Relaxed structures: P-42m AgIn5Se8(001) on I41/amd BaCu2O2(001)

2 cells of AgIn5Se8(001) on 2 of BaCu2O2(001), with [100] along [100]; the film is strained by −2.0% and −2.0% in the plane and +2.5% along its normal. The learned potential PET-MAD placed the film on the substrate, for up to three pairs of terminations. DFT then relaxed up to 6 Å on each side of the interface, with the rest of the substrate held and the rest of the film rigid, and the same atoms of each slab alone.

The strained slab of P-42m AgIn5Se8(001) alone (4 Ag, 20 In and 32 Se atoms), relaxed in r2SCAN+rVV10:
56
Lattice="5.6927 0 0 0 11.3854 0 0 0 35.84" pbc="T T F"
Ag 2.361 6.949 7.095
Se 3.775 2.656 7.248
Se 0.957 11.231 7.246
Se 0.637 5.218 7.306
Se 4.093 8.674 7.306
In 5.215 1.254 8.784
In 2.381 4.001 8.838
In 2.355 9.899 8.84
In 5.211 6.948 8.879
Se 3.608 5.656 10.541
Se 1.124 8.242 10.54
Se 3.674 0.006 10.568
Se 1.062 2.506 10.566
In 5.213 4.102 11.91
In 5.213 9.795 11.91
Se 3.63 2.521 13.248
Se 1.102 5.686 13.247
Se 3.63 8.213 13.248
Se 1.102 11.378 13.247
In 5.213 1.256 14.961
In 2.366 4.105 14.96
In 5.213 6.949 14.961
In 2.366 9.797 14.96
Se 0.793 2.831 16.509
Se 3.941 5.374 16.51
Se 0.793 8.524 16.509
Se 3.941 11.066 16.51
Ag 2.367 1.257 17.919
Ag 2.367 6.949 17.919
Se 3.942 2.834 19.323
Se 0.79 5.373 19.323
Se 3.942 8.526 19.323
Se 0.79 11.066 19.323
In 5.212 1.257 20.872
In 2.366 4.104 20.874
In 5.212 6.949 20.872
In 2.366 9.796 20.874
Se 1.091 2.53 22.584
Se 3.642 5.676 22.586
Se 1.091 8.223 22.584
Se 3.642 11.369 22.586
In 5.213 4.102 23.941
In 5.213 9.795 23.941
Se 3.606 2.55 25.302
Se 1.062 5.702 25.274
Se 3.664 8.201 25.272
Se 1.124 11.355 25.298
In 5.216 1.262 26.966
In 2.38 4.211 27.004
In 2.356 9.699 27.003
In 5.212 6.953 27.053
Se 0.638 2.994 28.537
Se 4.094 10.919 28.539
Se 3.774 5.554 28.595
Se 0.95 8.365 28.59
Ag 2.364 1.264 28.745
